Relaxed surfaces of Mo3SiC (Cmcm)

Miller indices refer to the conventional cell with roughly a = 3.1 Å, b = 10.2 Å, c = 8.0 Å. A slab's termination, or an adsorbate's site, needn't be the most stable one. Unless it was free, the lattice is the bulk crystal's, which may come from another functional.

A (130) slab (10 C, 30 Mo and 10 Si atoms), relaxed in r2SCAN with the first 12 atoms held:
50
Lattice="6.9971 0 0 0 7.9557 0 0 0 25.0094" pbc="T T F"
Si 5.554 1.989 10.736
Si 4.51 5.967 11.945
Mo 6.965 5.967 12.061
Mo 2.53 4.415 12.277
Mo 2.53 7.519 12.277
C 0.441 0 12.505
C 0.441 3.978 12.505
Mo 5.349 0.437 12.733
Mo 5.349 3.541 12.733
Mo 0.914 1.989 12.949
Si 3.369 1.989 13.064
Si 2.325 5.967 14.273
Si 1.924 5.967 7.223
C 4.834 0.063 7.749
C 4.834 3.915 7.749
Si 0.814 1.989 7.806
Mo 4.438 5.967 7.78
Mo 6.892 4.391 7.869
Mo 6.892 7.542 7.869
Mo 2.783 0.4 8.15
Mo 2.783 3.578 8.15
Mo 5.34 1.989 8.339
Si 6.699 5.967 9.656
Mo 2.204 5.967 9.772
Mo 4.717 4.404 10.011
Mo 4.717 7.53 10.011
C 2.628 0.034 10.131
C 2.628 3.944 10.131
Mo 0.536 0.462 10.333
Mo 0.536 3.515 10.333
Mo 3.095 1.989 10.679
Mo 4.784 5.967 14.33
Mo 0.346 4.44 14.677
Mo 0.346 7.493 14.677
C 5.251 4.012 14.878
C 5.251 7.922 14.878
Mo 3.162 0.426 14.999
Mo 3.162 3.552 14.999
Mo 5.675 1.989 15.238
Si 1.18 1.989 15.354
Mo 2.539 5.967 16.671
Mo 5.096 4.378 16.859
Mo 5.096 7.556 16.859
Mo 0.987 0.413 17.141
Mo 0.987 3.564 17.141
Mo 3.441 1.989 17.229
Si 0.068 5.967 17.203
C 3.045 4.041 17.26
C 3.045 7.893 17.26
Si 5.955 1.989 17.786
